Relaxed surfaces of Cu3AsTe4 (P-43m)

Miller indices refer to the conventional cell with roughly a = 6.0 Å. A slab's termination, or an adsorbate's site, needn't be the most stable one. Unless it was free, the lattice is the bulk crystal's, which may come from another functional.

A (110) slab (2 As, 6 Cu and 8 Te atoms), relaxed in RPBE with the first 8 atoms held:
16
Lattice="6.1003 0 0 0 8.6271 0 0 0 20.8338" pbc="T T F"
Te 1.598 0 9.183
Cu 3.05 2.157 9.287
Cu 3.05 6.47 9.287
Te 1.598 4.314 9.39
As 0 0 11.444
Te 4.502 2.26 11.444
Cu 0 4.314 11.444
Te 4.502 6.367 11.444
Te 4.496 2.245 7.094
As 0.101 4.314 7.12
Te 4.496 6.382 7.094
Cu 5.608 0 7.686
Cu 2.606 2.076 13.097
Cu 2.606 6.551 13.097
Te 1.553 4.314 13.521
Te 1.307 0 13.763

A (110) slab with H added as an adsorbate (2 As, 6 Cu, 1 H and 8 Te atoms), relaxed in RPBE with the first 8 atoms held:
17
Lattice="6.1003 0 0 0 8.6271 0 0 0 20.8338" pbc="T T F"
Te 4.496 2.245 5.844
Te 4.496 6.382 5.844
As 0.101 4.314 5.87
Cu 5.608 0 6.436
Te 1.598 0 7.933
Cu 3.05 2.157 8.037
Cu 3.05 6.47 8.037
Te 1.598 4.314 8.14
As 6.096 0 10.204
Te 4.577 2.299 10.171
Te 4.577 6.328 10.171
Cu 0.131 4.314 10.359
Cu 2.729 1.931 11.853
Cu 2.729 6.696 11.853
Te 1.832 4.314 12.379
Te 1.278 0 12.574
H 0.613 4.314 13.549

A (110) slab with H added as an adsorbate (2 As, 6 Cu, 1 H and 8 Te atoms), relaxed in RPBE with the first 8 atoms held:
17
Lattice="6.1003 0 0 0 8.6271 0 0 0 20.8338" pbc="T T F"
Te 1.307 0 5.82
Te 1.553 4.314 6.063
Cu 2.606 2.076 6.486
Cu 2.606 6.551 6.486
As 0 0 8.14
Te 4.502 2.26 8.14
Cu 0 4.314 8.14
Te 4.502 6.367 8.14
Te 1.646 4.314 10.14
Te 1.608 0 10.348
Cu 3.141 2.158 10.39
Cu 3.141 6.469 10.39
Cu 5.657 0 11.87
As 5.948 4.314 12.189
Te 4.45 2.108 12.639
Te 4.45 6.519 12.639
H 0.737 4.314 13.442

A (110) slab with H added as an adsorbate (2 As, 6 Cu, 1 H and 8 Te atoms), relaxed in RPBE with the first 8 atoms held:
17
Lattice="6.1003 0 0 0 8.6271 0 0 0 20.8338" pbc="T T F"
Te 4.496 2.245 5.844
Te 4.496 6.382 5.844
As 0.101 4.314 5.87
Cu 5.608 0 6.436
Te 1.598 0 7.933
Cu 3.05 2.157 8.037
Cu 3.05 6.47 8.037
Te 1.598 4.314 8.14
Te 4.673 2.306 10.075
Te 4.501 6.313 10.211
As 6.084 8.594 10.154
Cu 0.156 4.377 10.397
Cu 2.922 1.649 11.708
Cu 2.647 6.671 11.869
H 2.757 3.327 12.265
Te 1.22 0.041 12.547
Te 1.507 4.52 12.598

A (110) slab with CO added as an adsorbate (2 As, 1 C, 6 Cu, 1 O and 8 Te atoms), relaxed in RPBE with the first 8 atoms held:
18
Lattice="6.1003 0 0 0 8.6271 0 0 0 20.8338" pbc="T T F"
Te 1.307 0 5.82
Te 1.553 4.314 6.063
Cu 2.606 2.076 6.486
Cu 2.606 6.551 6.486
As 0 0 8.14
Te 4.502 2.26 8.14
Cu 0 4.314 8.14
Te 4.502 6.367 8.14
Te 1.518 4.314 10.241
Cu 3.05 2.179 10.32
Cu 3.05 6.449 10.32
Te 1.61 0.001 10.387
Cu 6.061 0.001 12.462
Te 4.51 2.207 12.477
As 0.04 4.315 12.525
Te 4.51 6.421 12.476
C 0.938 8.624 14.064
O 1.423 8.62 15.105

A (110) slab with CO added as an adsorbate (2 As, 1 C, 6 Cu, 1 O and 8 Te atoms), relaxed in RPBE with the first 8 atoms held:
18
Lattice="6.1003 0 0 0 8.6271 0 0 0 20.8338" pbc="T T F"
Te 4.496 2.245 5.844
Te 4.496 6.382 5.844
As 0.101 4.314 5.87
Cu 5.608 0 6.436
Te 1.598 0 7.933
Cu 3.05 2.157 8.037
Cu 3.05 6.47 8.037
Te 1.598 4.314 8.14
Te 4.727 2.25 10.09
As 6.092 8.538 10.124
Cu 0.033 4.437 10.268
Te 4.166 6.186 10.458
Cu 2.729 2.235 11.676
Te 1.989 4.64 11.959
Te 1.315 0.287 12.415
Cu 3.026 7.002 12.711
C 3.987 6.957 14.291
O 4.557 6.913 15.289

A (110) slab with CO added as an adsorbate (2 As, 1 C, 6 Cu, 1 O and 8 Te atoms), relaxed in RPBE with the first 8 atoms held:
18
Lattice="6.1003 0 0 0 8.6271 0 0 0 20.8338" pbc="T T F"
Te 4.496 2.245 5.844
Te 4.496 6.382 5.844
As 0.101 4.314 5.87
Cu 5.608 0 6.436
Te 1.598 0 7.933
Cu 3.05 2.157 8.037
Cu 3.05 6.47 8.037
Te 1.598 4.314 8.14
As 6.091 0.018 10.153
Te 4.466 2.269 10.239
Te 4.568 6.294 10.164
Cu 0.072 4.244 10.307
Cu 2.619 6.479 11.773
Te 1.706 4.185 12.254
Te 1.379 8.593 12.409
Cu 3.095 2.008 12.455
C 4.037 1.878 14.064
O 4.548 1.865 15.092

A (110) slab (2 As, 6 Cu and 8 Te atoms), relaxed in RPBE with the first 8 atoms held:
16
Lattice="6.1003 0 0 0 8.6271 0 0 0 20.8338" pbc="T T F"
Te 4.496 2.245 5.844
Te 4.496 6.382 5.844
As 0.101 4.314 5.87
Cu 5.608 0 6.436
Te 1.598 0 7.933
Cu 3.05 2.157 8.037
Cu 3.05 6.47 8.037
Te 1.598 4.314 8.14
As 6.073 0.002 10.156
Te 4.561 2.334 10.164
Te 4.56 6.298 10.166
Cu 0.152 4.316 10.391
Cu 2.655 2.071 11.795
Cu 2.656 6.559 11.802
Te 1.327 0.003 12.449
Te 1.683 4.315 12.422
